Relaxed structures from a DFT study of an ordered monolayer of the aminosilane C12H29NSi (O-H* + R-SiMe2(NMe2) → O-SiMe2R* + HNMe2, R = octyl) on hydroxylated α-Al2O3(0001), with 15.3 bridging OH per nm²

They can include metastable forms, forms that only their symmetry keeps from distorting, and reference structures, such as a clean host or a free molecule. Many lattices were held, and may come from another functional. Learned potentials proposed many of the starting structures, and made any amorphous part.

A slab (28 Al, 20 C, 56 H, 48 O and 2 Si atoms), relaxed in rev-vdW-DF2 with the first 20 atoms held:
154
Lattice="-8.9827 3.1117 0 -2.6948 -7.7793 0 0 0 42" pbc="T T F"
Al -3.592 -3.111 1
Al -8.084 -1.556 1
Al 0.001 0 1
Al -4.49 1.556 1
O -4.269 -7.189 1.137
O -8.76 -5.633 1.137
O -5.887 -5.154 1.137
O -3.316 -4.77 1.137
O -10.379 -3.598 1.137
O -7.807 -3.214 1.137
O -5.167 -2.522 1.137
O -2.294 -2.043 1.137
O -9.658 -0.966 1.137
O -6.785 -0.487 1.137
O -4.214 -0.102 1.137
O -8.705 1.453 1.137
Al -1.796 -5.186 2.002
Al -6.287 -3.63 2.002
Al -2.694 -0.518 2.002
Al -7.185 1.038 2.002
Al -4.492 -5.705 2.301
Al -8.981 -4.149 2.297
Al -0.899 -2.593 2.301
Al -5.387 -1.035 2.303
O -2.913 -6.154 3.293
O -7.408 -4.599 3.295
O -4.885 -4.112 3.296
O -2.08 -3.731 3.302
O -9.381 -2.548 3.294
O -6.564 -2.174 3.293
O -3.807 -1.488 3.316
O -1.299 -1.006 3.297
O -8.3 0.065 3.302
O -5.785 0.557 3.302
O -2.984 0.927 3.301
O -7.467 2.488 3.294
Al -7.186 -6.218 4.189
Al -3.594 -3.116 4.194
Al -8.077 -1.557 4.169
Al -0.003 -0.002 4.168
Al -6.282 -3.628 4.635
Al -10.775 -2.069 4.634
Al -7.189 1.039 4.641
Al -2.705 -0.525 4.654
O -4.083 -7.294 5.477
O -6.079 -5.269 5.475
O -3.297 -4.546 5.519
O -10.561 -3.707 5.481
O -7.811 -2.978 5.471
O -4.972 -2.635 5.499
O -2.471 -2.166 5.543
O -9.489 -1.06 5.52
O -6.955 -0.579 5.522
O -4.235 0.116 5.548
O -8.711 1.676 5.496
O -5.885 2.023 5.518
Al -4.495 -5.703 6.402
Al -8.975 -4.144 6.406
Al -0.895 -2.581 6.469
Al -5.377 -1.059 6.47
Al -8.101 -1.526 6.749
Al -2.713 -7.753 6.751
Al -3.588 -3.109 6.81
Al -4.524 1.564 6.809
O -5.631 -6.671 7.584
O -10.151 -5.135 7.603
O -7.576 -4.629 7.628
O -4.801 -4.218 7.594
H -6.801 -4.016 7.618
O -9.26 -2.655 7.597
O -6.565 -2.009 7.6
O -1.179 -1.083 7.613
O -3.107 -6.225 7.662
H -2.323 -5.627 7.657
O -4.017 -1.572 7.681
H -3.263 -0.936 7.71
O -8.501 0.002 7.668
H -7.777 0.674 7.675
O -2.127 -3.524 7.894
O -5.561 0.497 7.918
H -5.431 -6.429 8.5
H -9.992 -4.887 8.528
H -4.573 -4.461 8.506
H -8.955 -2.923 8.48
H -6.415 -1.803 8.536
H -0.942 -1.311 8.527
Si -2.033 -3.649 9.563
Si -5.528 0.502 9.595
H -3.023 0.159 9.733
H -8.211 -4.772 9.792
H -10.733 -3.018 9.843
H -7.747 -0.678 9.789
H -4.456 -2.997 9.915
H -9.042 0.974 9.999
H -4.179 -4.732 10.226
H -9.162 -2.2 10.188
C -8.708 -5.597 10.323
C -10.256 -2.121 10.267
C -6.785 -0.718 10.316
H -7.107 2.342 10.317
C -3.761 -3.713 10.386
C -1.075 -2.247 10.409
H -6.436 -1.766 10.355
H -1.587 -1.273 10.391
H -3.937 -1.132 10.423
C -3.88 -0.032 10.396
H -10.476 -2.118 11.349
H -8.409 -5.549 11.382
H -6.963 -0.427 11.366
H -0.951 -2.522 11.471
H -6.05 -6.206 11.765
C -3.527 0.484 11.802
C -3.729 -3.485 11.909
H -3.262 -2.509 12.138
H -2.552 0.045 12.1
H -5.642 -4.444 12.238
H -5.721 -2.687 12.232
H -3.082 -4.245 12.386
C -5.105 -3.539 12.575
H -4.915 -0.854 12.796
H -5.423 0.831 12.818
C -4.537 0.177 12.912
C -5.028 -3.541 14.1
C -3.962 0.33 14.321
H -6.103 -6.494 14.403
H -4.48 -4.445 14.431
H -7.023 -4.329 14.408
H -4.421 -2.679 14.442
H -6.92 -2.567 14.504
H -3.214 -0.469 14.496
C -6.393 -3.5 14.787
H -5.707 -0.593 15.206
H -5.686 1.169 15.318
C -5.042 0.271 15.402
C -6.293 -3.593 16.309
H -5.768 -4.529 16.58
H -8.284 -4.366 16.637
H -5.654 -2.77 16.685
H -8.163 -2.608 16.766
C -4.499 0.164 16.826
H -3.911 -0.77 16.919
C -7.644 -3.55 17.023
H -3.788 0.99 17.018
H -6.347 -0.595 17.649
H -6.13 1.145 17.85
C -5.595 0.179 17.893
C -7.515 -3.671 18.541
H -7.015 -4.614 18.819
H -8.496 -3.653 19.039
H -6.913 -2.845 18.954
C -5.059 -0.055 19.304
H -4.563 -1.036 19.38
H -4.317 0.712 19.579
H -5.863 -0.026 20.055

A slab (35 Al, 20 C, 59 H, 60 O and 2 Si atoms), relaxed in rev-vdW-DF2 with the first 25 atoms held:
176
Lattice="-9.881 7.7793 0 -2.6948 -7.7793 0 0 0 42" pbc="T T F"
Al -2.694 -7.779 1
Al -3.592 -3.111 1
Al -8.084 -1.556 1
Al -4.49 1.556 1
Al -8.982 3.112 1
O -5.887 -5.154 1.137
O -3.316 -4.77 1.137
O -7.807 -3.214 1.137
O -5.167 -2.522 1.137
O -2.294 -2.043 1.137
O -9.658 -0.966 1.137
O -6.786 -0.487 1.137
O -4.214 -0.102 1.137
O -1.574 0.59 1.137
O -11.277 1.069 1.137
O -8.705 1.453 1.137
O -6.065 2.146 1.137
O -10.557 3.702 1.137
O -7.684 4.181 1.137
O -9.604 6.121 1.137
Al -1.796 -5.186 2.002
Al -6.287 -3.63 2.002
Al -2.694 -0.518 2.002
Al -7.185 1.038 2.002
Al -8.084 5.705 2.002
Al -4.491 -5.705 2.3
Al -0.899 -2.593 2.3
Al -5.388 -1.036 2.304
Al -9.88 0.52 2.297
Al -6.286 3.63 2.301
O -2.911 -6.152 3.298
O -4.89 -4.118 3.303
O -2.08 -3.732 3.303
O -6.573 -2.181 3.301
O -3.806 -1.49 3.31
O -1.298 -1.001 3.295
O -11.061 -0.622 3.29
O -8.302 0.069 3.289
O -5.787 0.563 3.306
O -2.976 0.937 3.299
O -10.276 2.118 3.296
O -7.462 2.487 3.302
O -4.71 3.174 3.305
O -9.206 4.734 3.297
O -6.685 5.223 3.291
Al -3.593 -3.118 4.193
Al -8.092 -1.551 4.171
Al -12.574 0 4.17
Al -4.483 1.554 4.191
Al -8.981 3.113 4.176
Al -1.795 -5.185 4.643
Al -6.291 -3.631 4.641
Al -2.69 -0.522 4.647
Al -7.186 1.043 4.637
Al -8.091 5.705 4.635
O -3.303 -4.536 5.527
O -7.821 -3.029 5.51
O -4.967 -2.64 5.488
O -2.453 -2.157 5.539
O -9.466 -1.084 5.487
O -6.979 -0.594 5.484
O -4.223 0.133 5.496
O -1.385 0.492 5.48
O -11.445 0.961 5.492
O -8.712 1.662 5.494
O -3.397 2.533 5.534
O -10.394 3.586 5.535
O -7.88 4.067 5.475
O -9.605 6.35 5.494
O -5.88 2.043 5.557
Al -4.49 -5.693 6.426
Al -5.388 -1.047 6.395
Al -9.86 0.499 6.43
Al -6.322 3.637 6.453
Al -10.756 5.196 6.481
Al -2.703 -7.748 6.747
Al -3.562 -3.076 6.812
Al -8.083 -1.587 6.761
Al -4.505 1.583 6.812
Al -9.005 3.113 6.764
O -3.112 -6.215 7.629
O -4.777 -4.17 7.648
O -6.519 -1.985 7.596
O -4.003 -1.502 7.619
H -3.234 -0.884 7.636
O -11.042 -0.453 7.616
O -2.945 1.076 7.587
O -9.366 4.67 7.626
O -6.576 5.111 7.6
H -8.596 5.287 7.633
H -2.34 -5.606 7.682
H -6.257 -2.932 7.668
O -1.142 -1.076 7.655
O -8.501 -0.082 7.707
O -5.728 0.451 7.664
O -10.115 1.983 7.686
O -7.473 2.744 7.651
H -7.617 0.332 7.799
H -7.085 1.866 7.814
O -2.088 -3.496 7.87
O -4.935 3.006 7.912
H -0.797 -1.302 8.537
H -10.888 -0.169 8.531
H -5.438 -0.006 8.479
H -2.73 1.203 8.523
H -9.685 1.71 8.517
H -4.531 -4.432 8.552
H -6.477 4.958 8.552
Si -2.003 -3.541 9.553
H -6.95 -2.431 9.6
Si -5.042 2.993 9.59
H -9.018 6.099 9.674
H -3.42 -5.674 9.898
H -4.211 -2.414 10.033
H -9.481 3.76 10.021
H -2.89 -1.243 10.101
H -3.8 0.853 10.141
H -6.841 1.248 10.089
H -11.583 1.822 10.106
H -7.503 2.903 10.132
H -5.356 -5.536 10.201
C -2.5 -5.216 10.277
C -7.556 -3.033 10.296
H -8.546 -2.527 10.328
C -3.164 -2.281 10.346
C -3.7 1.925 10.388
C -6.617 2.293 10.361
C -10.218 4.472 10.429
C -9.577 5.852 10.592
H -0.472 -1.143 10.721
H -9.936 -0.341 11.025
H -5.79 -1.171 11.209
H -2.599 -5.079 11.368
H -3.105 -2.4 11.444
H -10.474 4.096 11.443
H -3.841 1.995 11.479
H -6.46 2.316 11.454
C -6.931 -2.921 11.7
H -7.861 5.147 11.723
H -6.035 -3.564 11.775
H -11.408 0.321 11.755
C -8.62 5.95 11.787
H -7.372 -0.806 11.898
C -10.638 -0.462 11.878
C -6.503 -1.483 11.998
H -8.534 1.281 12.377
H -7.631 -3.281 12.479
H -4.348 0.12 12.705
H -9.19 5.759 12.717
H -10.026 1.953 13.038
H -5.888 0.87 13.134
C -9.89 -0.2 13.185
C -9.246 1.187 13.22
H -9.117 -0.977 13.342
C -5.843 -1.276 13.362
C -5.166 0.092 13.45
H -5.09 -2.07 13.536
H -7.145 2.989 13.71
H -10.598 -0.299 14.031
H -3.052 1.787 14.101
H -6.596 -1.384 14.167
H -4.597 2.588 14.407
H -8.635 3.683 14.38
C -8.525 1.508 14.53
C -7.879 2.894 14.528
H -7.756 0.738 14.72
C -4.607 0.468 14.82
C -3.902 1.827 14.809
H -3.901 -0.312 15.164
H -9.243 1.434 15.368
H -7.355 3.102 15.474
H -5.428 0.488 15.563
H -5.596 -4.536 16.141
C -3.406 2.266 16.185
H -2.692 1.537 16.602
H -4.244 2.352 16.896

A slab (35 Al, 20 C, 59 H, 60 O and 2 Si atoms), relaxed in rev-vdW-DF2 with the first 25 atoms held:
176
Lattice="-9.881 7.7793 0 -2.6948 -7.7793 0 0 0 42" pbc="T T F"
Al -2.694 -7.779 1
Al -3.592 -3.111 1
Al -8.084 -1.556 1
Al -4.49 1.556 1
Al -8.982 3.112 1
O -5.887 -5.154 1.137
O -3.316 -4.77 1.137
O -7.807 -3.214 1.137
O -5.167 -2.522 1.137
O -2.294 -2.043 1.137
O -9.658 -0.966 1.137
O -6.786 -0.487 1.137
O -4.214 -0.102 1.137
O -1.574 0.59 1.137
O -11.277 1.069 1.137
O -8.705 1.453 1.137
O -6.065 2.146 1.137
O -10.557 3.702 1.137
O -7.684 4.181 1.137
O -9.604 6.121 1.137
Al -1.796 -5.186 2.002
Al -6.287 -3.63 2.002
Al -2.694 -0.518 2.002
Al -7.185 1.038 2.002
Al -8.084 5.705 2.002
Al -4.49 -5.705 2.299
Al -0.898 -2.59 2.3
Al -5.39 -1.036 2.303
Al -9.88 0.517 2.3
Al -6.285 3.63 2.301
O -2.914 -6.158 3.3
O -4.893 -4.115 3.295
O -2.078 -3.732 3.292
O -6.573 -2.181 3.296
O -3.807 -1.487 3.297
O -1.294 -0.995 3.302
O -11.067 -0.626 3.305
O -8.3 0.068 3.289
O -5.784 0.565 3.309
O -2.97 0.938 3.306
O -10.278 2.11 3.292
O -7.461 2.487 3.301
O -4.709 3.173 3.306
O -9.204 4.737 3.299
O -6.685 5.22 3.29
Al -2.696 -7.776 4.197
Al -3.593 -3.115 4.165
Al -8.09 -1.555 4.173
Al -4.48 1.555 4.199
Al -8.981 3.11 4.166
Al -1.799 -5.192 4.636
Al -6.292 -3.63 4.642
Al -2.694 -0.513 4.644
Al -7.178 1.039 4.643
Al -8.092 5.705 4.641
O -3.32 -4.547 5.482
O -7.811 -3.023 5.515
O -4.971 -2.624 5.481
O -2.451 -2.139 5.511
O -9.462 -1.082 5.475
O -6.97 -0.601 5.483
O -4.218 0.13 5.497
O -1.389 0.472 5.532
O -11.468 0.958 5.504
O -8.704 1.666 5.494
O -3.397 2.532 5.539
O -10.373 3.582 5.492
O -7.875 4.064 5.482
O -9.623 6.342 5.535
O -5.881 2.054 5.562
Al -4.487 -5.69 6.435
Al -5.386 -1.041 6.431
Al -9.873 0.495 6.41
Al -6.32 3.639 6.448
Al -10.761 5.171 6.458
Al -3.581 -3.075 6.742
Al -9.021 3.107 6.744
Al -8.064 -1.551 6.767
Al -0.03 0.005 6.822
Al -4.517 1.585 6.824
O -4.755 -4.169 7.605
O -2.049 -3.596 7.582
O -3.972 -1.549 7.649
H -3.247 -0.882 7.624
O -11.018 -0.481 7.579
O -5.678 0.419 7.618
O -2.95 1.083 7.601
O -9.371 4.65 7.644
O -6.57 5.122 7.585
H -8.622 5.293 7.636
O -3.116 -6.218 7.701
H -2.343 -5.603 7.715
H -6.279 -2.935 7.692
O -6.534 -1.985 7.656
O -8.488 -0.023 7.674
H -7.709 0.583 7.708
O -10.143 1.98 7.663
O -7.495 2.663 7.655
O -1.071 -1.121 7.891
O -4.91 3.046 7.921
H -4.462 -4.39 8.505
H -1.873 -3.425 8.522
H -10.81 -0.302 8.508
H -5.493 0.03 8.489
H -2.723 1.183 8.537
H -9.718 1.643 8.474
H -6.37 5 8.526
H -7.479 3.037 8.552
Si -1.054 -1.223 9.561
Si -4.9 3.096 9.588
H -9.781 3.439 9.611
H -5.126 -5.123 9.896
H -3.466 -0.656 9.875
H -6.669 1.329 9.9
H -11.931 0.562 10.018
H -8.132 -2.229 10.067
H -5.537 -3.44 10.248
H -2.208 -3.436 10.227
H -11.179 -1.061 10.252
C -2.52 -0.312 10.322
H -5.067 0.685 10.345
H -2.453 0.782 10.251
H -6.938 4.566 10.255
C -5.879 -4.484 10.39
C -5.708 1.581 10.372
C -5.838 4.564 10.363
C -9.406 7.312 10.375
C -1.263 -2.901 10.468
C -9.986 3.888 10.593
H -8.887 1.34 10.741
H -9.068 4.441 10.871
H -8.35 -3.316 11.448
H -2.553 -0.536 11.402
H -5.901 1.791 11.436
H -11.153 2.241 11.382
H -1.474 -2.507 11.485
H -9.6 7.372 11.462
C -10.227 2.792 11.632
C -9.048 1.828 11.725
H -3.799 -5.51 11.812
C -5.855 -4.868 11.88
H -8.131 2.418 11.919
H -7.56 -0.464 12.004
H -3.599 1.906 12.009
C -4.443 -4.894 12.47
H -6.492 -4.184 12.47
H -4.006 -3.877 12.456
H -10.006 0.064 12.545
H -10.405 3.253 12.624
C -9.173 0.748 12.799
C -7.883 -0.051 12.98
H -6.148 -2.171 13.344
H -7.076 0.64 13.294
H -8.696 -1.947 13.627
H -2.45 -6.378 13.696
H -9.444 1.221 13.762
C -4.397 -5.47 13.886
H -2.252 1.347 13.896
C -7.982 -1.187 13.997
C -6.625 -1.831 14.279
C -2.978 -5.708 14.401
H -2.415 -4.755 14.391
H -4.941 -4.801 14.58
H -5.94 -1.109 14.75
H -6.711 -2.701 14.949
H -8.411 -0.801 14.94
H -10.934 0.428 15.555
C -2.928 -6.315 15.803
H -0.843 0.541 15.823
H -10.773 2.053 16.229
C -11.391 1.136 16.27
H -3.402 -5.622 16.523
H -11.93 -0.385 17.737
C -11.342 0.545 17.678
H -10.311 0.309 17.983
H -11.758 1.247 18.418

A slab (35 Al, 20 C, 59 H, 60 O and 2 Si atoms), relaxed in rev-vdW-DF2 with the first 25 atoms held:
176
Lattice="-9.881 7.7793 0 -2.6948 -7.7793 0 0 0 42" pbc="T T F"
Al -2.694 -7.779 1
Al -3.592 -3.111 1
Al -8.084 -1.556 1
Al -4.49 1.556 1
Al -8.982 3.112 1
O -5.887 -5.154 1.137
O -3.316 -4.77 1.137
O -7.807 -3.214 1.137
O -5.167 -2.522 1.137
O -2.294 -2.043 1.137
O -9.658 -0.966 1.137
O -6.786 -0.487 1.137
O -4.214 -0.102 1.137
O -1.574 0.59 1.137
O -11.277 1.069 1.137
O -8.705 1.453 1.137
O -6.065 2.146 1.137
O -10.557 3.702 1.137
O -7.684 4.181 1.137
O -9.604 6.121 1.137
Al -1.796 -5.186 2.002
Al -6.287 -3.63 2.002
Al -2.694 -0.518 2.002
Al -7.185 1.038 2.002
Al -8.084 5.705 2.002
Al -4.491 -5.706 2.298
Al -0.897 -2.592 2.296
Al -5.39 -1.035 2.304
Al -9.879 0.52 2.301
Al -6.286 3.629 2.304
O -2.906 -6.158 3.298
O -4.892 -4.117 3.296
O -2.074 -3.734 3.292
O -6.574 -2.183 3.296
O -3.81 -1.486 3.293
O -1.295 -0.996 3.287
O -11.058 -0.621 3.293
O -8.305 0.073 3.3
O -5.788 0.564 3.308
O -2.975 0.939 3.302
O -10.274 2.114 3.303
O -7.467 2.485 3.318
O -4.711 3.172 3.306
O -9.203 4.734 3.299
O -6.684 5.22 3.292
Al -3.59 -3.112 4.162
Al -8.087 -1.553 4.175
Al -4.489 1.553 4.201
Al -8.983 3.115 4.194
Al -9.878 7.775 4.171
Al -6.291 -3.632 4.64
Al -2.695 -0.508 4.635
Al -11.675 2.587 4.637
Al -8.083 5.704 4.633
Al -7.191 1.038 4.658
O -3.313 -4.543 5.481
O -7.812 -3.036 5.516
O -4.969 -2.626 5.479
O -2.459 -2.142 5.484
O -9.463 -1.097 5.489
O -6.964 -0.61 5.477
O -4.213 0.128 5.5
O -1.379 0.49 5.488
O -11.439 0.97 5.522
O -8.728 1.67 5.544
O -3.403 2.529 5.536
O -10.381 3.579 5.524
O -7.886 4.069 5.494
O -9.607 6.353 5.482
O -5.878 2.047 5.562
Al -4.495 -5.688 6.414
Al -5.377 -1.045 6.435
Al -6.334 3.633 6.434
Al -10.761 5.2 6.418
Al -9.859 0.475 6.462
Al -3.58 -3.077 6.74
Al -2.711 -7.738 6.76
Al -8.049 -1.573 6.764
Al -4.513 1.572 6.836
Al -9.05 3.097 6.814
O -4.761 -4.177 7.59
O -2.046 -3.577 7.613
O -6.521 -2.001 7.648
O -11.048 -0.482 7.59
O -8.481 -0.05 7.637
O -5.676 0.405 7.629
O -2.93 1.079 7.597
O -7.47 2.663 7.617
O -9.371 4.693 7.64
O -6.529 5.102 7.635
H -8.596 5.305 7.62
O -3.118 -6.196 7.653
H -2.385 -5.535 7.67
H -6.264 -2.952 7.68
O -3.965 -1.56 7.661
O -1.142 -1.093 7.672
H -3.206 -0.931 7.674
H -7.72 0.573 7.705
O -10.09 2.005 7.895
O -4.893 2.995 7.969
H -4.501 -4.402 8.498
H -1.945 -3.261 8.527
H -8.932 -2.856 8.543
H -0.736 -1.387 8.507
H -10.888 -0.307 8.531
H -5.443 0.003 8.484
H -2.642 1.166 8.517
H -7.357 2.944 8.538
Si -10.089 1.904 9.57
Si -4.744 2.949 9.628
H -9.869 4.371 9.748
H -7.604 1.415 9.812
H -2.601 -6.703 9.869
H -5.628 -3.046 9.886
H -7.077 4.072 9.934
H -3.916 0.532 9.999
H -4.993 -4.694 10.236
H -2.532 -3.761 10.232
H -8.587 0.006 10.166
C -5.871 -4.026 10.323
H -11.335 -0.245 10.26
H -5.663 0.686 10.333
C -11.493 0.85 10.295
C -8.538 1.098 10.288
C -4.696 1.213 10.38
C -10.255 3.595 10.432
C -6.22 3.764 10.567
H -1.374 -1.623 10.928
C -1.737 -3.761 11.006
H -8.157 -2 10.957
H -6.639 2.942 11.177
H -9.538 3.562 11.276
H -6.015 -3.888 11.409
H -11.511 1.098 11.371
H -8.472 1.336 11.365
H -4.482 1.372 11.449
C -8.612 -2.841 11.515
H -3.788 -1.881 11.53
H -7.941 5.688 11.479
C -1.687 -2.384 11.673
H -2.081 -4.502 11.753
C -7.177 5.424 12.237
H -7.861 -3.145 12.266
C -3.007 -1.949 12.311
H -2.545 0.16 12.326
H -0.89 -2.392 12.442
H -9.121 -0.369 12.56
H -7.612 4.586 12.818
H -11.701 -0.543 12.913
H -5.021 -0.216 12.895
H -3.347 -2.729 13.019
C -2.902 -0.609 13.041
C -9.641 -1.147 13.145
H -3.739 1.951 13.436
H -10.264 1.485 13.458
H -2.877 -6.242 13.747
C -10.935 -0.552 13.711
C -4.223 -0.146 13.658
H -6.242 1.815 13.74
H -2.126 -0.674 13.827
H -8.952 -1.418 13.968
C -10.763 0.874 14.238
C -4.178 1.284 14.203
H -1.509 -4.179 14.319
H -4.519 -0.84 14.467
H -8.645 6.576 14.509
C -2.198 -6.226 14.621
C -5.555 1.813 14.605
H -5.501 2.841 14.994
C -2.005 -4.786 15.095
H -10.076 0.877 15.105
H -3.487 1.328 15.065
H -2.965 -4.302 15.335
H -2.704 -6.816 15.407
H -6.012 1.182 15.384
H -11.255 3.033 15.998

A slab (35 Al, 15 H and 60 O atoms), relaxed in rev-vdW-DF2 with the first 25 atoms held:
110
Lattice="-9.881 7.7793 0 -2.6948 -7.7793 0 0 0 42" pbc="T T F"
Al -2.694 -7.779 1
Al -3.592 -3.111 1
Al -8.084 -1.556 1
Al -4.49 1.556 1
Al -8.982 3.112 1
O -5.887 -5.154 1.137
O -3.316 -4.77 1.137
O -7.807 -3.214 1.137
O -5.167 -2.522 1.137
O -2.294 -2.043 1.137
O -9.658 -0.966 1.137
O -6.786 -0.487 1.137
O -4.214 -0.102 1.137
O -1.574 0.59 1.137
O -11.277 1.069 1.137
O -8.705 1.453 1.137
O -6.065 2.146 1.137
O -10.557 3.702 1.137
O -7.684 4.181 1.137
O -9.604 6.121 1.137
Al -1.796 -5.186 2.002
Al -6.287 -3.63 2.002
Al -2.694 -0.518 2.002
Al -7.185 1.038 2.002
Al -8.084 5.705 2.002
Al -4.489 -5.705 2.3
Al -5.391 -1.037 2.299
Al -9.88 0.519 2.301
Al -6.289 3.632 2.3
Al -10.777 5.186 2.301
O -2.913 -6.155 3.304
O -4.887 -4.109 3.298
O -2.078 -3.734 3.299
O -6.569 -2.178 3.3
O -3.811 -1.486 3.303
O -1.296 -0.997 3.296
O -11.059 -0.622 3.297
O -8.301 0.065 3.298
O -5.787 0.555 3.297
O -2.977 0.935 3.3
O -10.279 2.112 3.298
O -7.468 2.487 3.299
O -4.707 3.179 3.298
O -9.202 4.733 3.3
O -6.684 5.222 3.296
Al -3.588 -3.111 4.176
Al -8.089 -1.555 4.187
Al -12.569 -0.003 4.182
Al -4.494 1.558 4.172
Al -8.982 3.11 4.19
Al -6.287 -3.625 4.633
Al -2.692 -0.516 4.637
Al -7.193 1.037 4.637
Al -11.673 2.592 4.645
Al -8.086 5.701 4.643
O -3.32 -4.538 5.512
O -7.804 -3.002 5.501
O -4.982 -2.627 5.509
O -2.468 -2.147 5.501
O -9.469 -1.089 5.504
O -6.976 -0.592 5.509
O -4.22 0.126 5.503
O -1.389 0.483 5.506
O -11.46 0.963 5.512
O -8.707 1.661 5.505
O -5.88 2.034 5.505
O -3.37 2.523 5.502
O -10.368 3.581 5.511
O -7.87 4.067 5.5
O -9.605 6.347 5.5
Al -4.486 -5.699 6.421
Al -5.397 -1.022 6.425
Al -9.869 0.502 6.441
Al -6.288 3.638 6.441
Al -10.755 5.177 6.435
Al -2.716 -7.749 6.784
Al -3.596 -3.061 6.767
Al -8.092 -1.584 6.797
Al -4.505 1.566 6.762
Al -8.973 3.107 6.799
O -2.076 -3.579 7.632
O -11.057 -0.464 7.628
O -2.961 1.103 7.614
O -6.555 5.103 7.645
O -3.126 -6.199 7.682
H -2.357 -5.579 7.713
H -6.73 -4.211 7.678
O -4.795 -4.152 7.687
O -6.53 -1.881 7.685
O -4 -1.519 7.66
O -1.153 -1.109 7.674
H -3.226 -0.908 7.691
O -8.52 -0.061 7.699
O -5.717 0.515 7.667
O -10.117 1.985 7.681
O -7.424 2.75 7.687
O -4.886 3.086 7.678
O -9.394 4.654 7.674
H -8.618 5.262 7.715
H -7.665 0.41 7.754
H -6.983 1.917 7.938
H -6.1 -2.676 8.043
H -4.406 -4.466 8.525
H -0.752 -1.404 8.511
H -5.443 0.107 8.509
H -9.729 1.722 8.535
H -6.327 4.745 8.52
H -1.883 -3.336 8.551
H -10.853 -0.248 8.55
H -2.778 1.273 8.55
